Relaxed structures: P-421m BaTe3(100) on P63/mmc MoSe2(0001)

2 cells of BaTe3(100) on 7 of MoSe2(0001), with [001] along [5-4-10]; the film is strained by −1.1% and −4.9% in the plane and +3.4% along its normal. The learned potential PET-MAD placed the film on the substrate, for up to three pairs of terminations. DFT then relaxed up to 6 Å on each side of the interface, with the rest of the substrate held and the rest of the film rigid, and the same atoms of each slab alone.

The interface (12 Ba, 28 Mo, 56 Se and 36 Te atoms), relaxed in r2SCAN+rVV10:
132
Lattice="-1.655 8.5995 0 -6.6199 -5.733 0 0 0 64" pbc="T T F"
Se -6.615 -1.911 6.92
Se -3.305 -1.911 6.92
Se -4.96 0.955 6.92
Se -1.65 0.955 6.92
Se -6.615 3.822 6.92
Se -3.305 3.822 6.92
Se -1.65 6.688 6.92
Mo -6.617 -3.823 8.574
Mo -4.962 -0.956 8.574
Mo -1.652 -0.956 8.574
Mo -6.617 1.91 8.574
Mo -3.307 1.91 8.574
Mo -4.962 4.777 8.574
Mo -1.652 4.777 8.574
Se -6.617 -1.912 10.223
Se -3.307 -1.912 10.223
Se -4.962 0.954 10.223
Se -1.653 0.954 10.223
Se -6.617 3.821 10.223
Se -3.308 3.821 10.223
Se -1.653 6.687 10.223
Se -6.62 -3.822 13.508
Se -4.965 -0.955 13.508
Se -1.655 -0.956 13.508
Se -6.62 1.911 13.508
Se -3.31 1.911 13.508
Se -4.965 4.777 13.508
Se -1.655 4.777 13.508
Mo -6.62 -1.911 15.167
Mo -3.31 -1.911 15.167
Mo -4.965 0.956 15.167
Mo -1.655 0.955 15.167
Mo -6.62 3.822 15.167
Mo -3.31 3.822 15.167
Mo -1.655 6.689 15.167
Se -6.62 -3.822 16.827
Se -4.965 -0.955 16.827
Se -1.655 -0.956 16.827
Se -6.62 1.911 16.827
Se -3.31 1.911 16.827
Se -4.965 4.777 16.827
Se -1.655 4.777 16.827
Se -6.62 -1.911 20.071
Se -3.31 -1.911 20.071
Se -4.965 0.956 20.071
Se -1.655 0.955 20.071
Se -6.62 3.822 20.071
Se -3.31 3.822 20.071
Se -1.655 6.689 20.071
Mo -6.62 -3.822 21.73
Mo -4.965 -0.955 21.73
Mo -1.655 -0.956 21.73
Mo -6.62 1.911 21.73
Mo -3.31 1.911 21.73
Mo -4.965 4.777 21.73
Mo -1.655 4.777 21.73
Se -6.62 -1.911 23.39
Se -3.31 -1.911 23.39
Se -4.965 0.956 23.39
Se -1.655 0.955 23.39
Se -6.62 3.822 23.39
Se -3.31 3.822 23.39
Se -1.655 6.689 23.39
Se -6.619 -3.806 26.647
Se -4.975 -0.94 26.647
Se -1.669 -0.95 26.644
Se -6.633 1.929 26.642
Se -3.314 1.923 26.64
Se -1.66 4.787 26.645
Se -4.973 4.794 26.652
Mo -6.629 -1.897 28.308
Mo -3.324 -1.894 28.312
Mo -4.977 0.976 28.297
Mo -1.655 0.962 28.293
Mo -6.627 3.835 28.309
Mo -3.313 3.832 28.3
Mo -1.667 6.697 28.298
Se -3.302 1.915 29.943
Se -6.629 -3.81 29.967
Se -4.984 -0.922 29.955
Se -1.661 -0.94 29.965
Se -6.642 1.921 29.954
Se -4.964 4.787 29.958
Se -1.665 4.791 29.968
Te -3.927 -2.282 33.09
Te -4.707 2.114 33.058
Te -5.768 -0.777 34.574
Te -6.588 3.529 34.579
Ba -2.332 0.282 34.981
Ba -3.149 4.594 35.014
Te -6.976 -2.77 36.248
Te -7.806 1.525 36.254
Te -4.222 2.163 37.246
Te -3.396 -2.128 37.255
Ba -6.048 -0.381 38.852
Te -2.408 0.782 38.863
Ba -6.876 3.918 38.852
Te -3.236 5.082 38.863
Te -1.21 2.771 40.5
Te -2.038 7.07 40.5
Te -4.121 -2.291 41.34
Te -4.948 2.009 41.34
Te -5.934 -0.855 42.985
Ba -2.296 0.306 42.97
Te -6.762 3.445 42.985
Ba -3.123 4.606 42.97
Te -7.13 -2.85 44.618
Te -7.958 1.45 44.618
Te -3.398 -2.087 45.461
Te -4.226 2.213 45.461
Ba -6.048 -0.381 47.089
Te -2.408 0.782 47.1
Ba -6.876 3.918 47.089
Te -3.236 5.082 47.1
Te -1.21 2.771 48.738
Te -2.038 7.07 48.738
Te -4.121 -2.291 49.578
Te -4.948 2.009 49.578
Te -5.934 -0.855 51.223
Ba -2.296 0.306 51.208
Te -6.762 3.445 51.223
Ba -3.123 4.606 51.208
Te -7.129 -2.852 52.827
Te -7.956 1.448 52.827
Te -3.196 -2.133 53.877
Te -4.023 2.167 53.877
Ba -6.052 -0.415 55.059
Ba -6.88 3.885 55.059
Te -2.151 0.737 55.595
Te -2.979 5.037 55.595
Te -0.938 2.803 57.088
Te -1.766 7.102 57.088

The strained slab of P-421m BaTe3(100) alone (12 Ba and 36 Te atoms), relaxed in r2SCAN+rVV10:
48
Lattice="-1.655 8.5995 0 -6.6199 -5.733 0 0 0 38.4" pbc="T T F"
Te -3.895 -2.251 7.166
Te -4.723 2.049 7.166
Te -5.735 -0.756 8.675
Te -6.562 3.544 8.675
Ba -2.344 0.272 9.171
Ba -3.171 4.572 9.171
Te -6.948 -2.787 10.356
Te -7.776 1.513 10.356
Te -3.408 -2.156 11.414
Te -4.236 2.144 11.414
Ba -6.061 -0.415 13.007
Te -2.421 0.748 13.018
Ba -6.888 3.885 13.007
Te -3.248 5.048 13.018
Te -1.223 2.737 14.655
Te -2.05 7.037 14.655
Te -4.134 -2.325 15.495
Te -4.961 1.975 15.495
Te -5.947 -0.889 17.14
Ba -2.308 0.272 17.125
Te -6.774 3.411 17.14
Ba -3.136 4.572 17.125
Te -7.143 -2.884 18.773
Te -7.97 1.416 18.773
Te -3.411 -2.12 19.616
Te -4.238 2.179 19.616
Ba -6.061 -0.415 21.244
Ba -6.888 3.885 21.244
Te -2.421 0.748 21.255
Te -3.248 5.048 21.255
Te -1.223 2.737 22.893
Te -2.05 7.037 22.893
Te -4.134 -2.325 23.733
Te -4.961 1.975 23.733
Te -5.947 -0.889 25.378
Ba -2.308 0.272 25.363
Te -6.774 3.411 25.378
Ba -3.136 4.572 25.363
Te -7.142 -2.885 26.982
Te -7.969 1.414 26.982
Te -3.208 -2.167 28.031
Te -4.036 2.133 28.031
Ba -6.065 -0.448 29.213
Ba -6.892 3.851 29.213
Te -2.164 0.703 29.75
Te -2.992 5.003 29.75
Te -0.951 2.769 31.243
Te -1.778 7.069 31.243
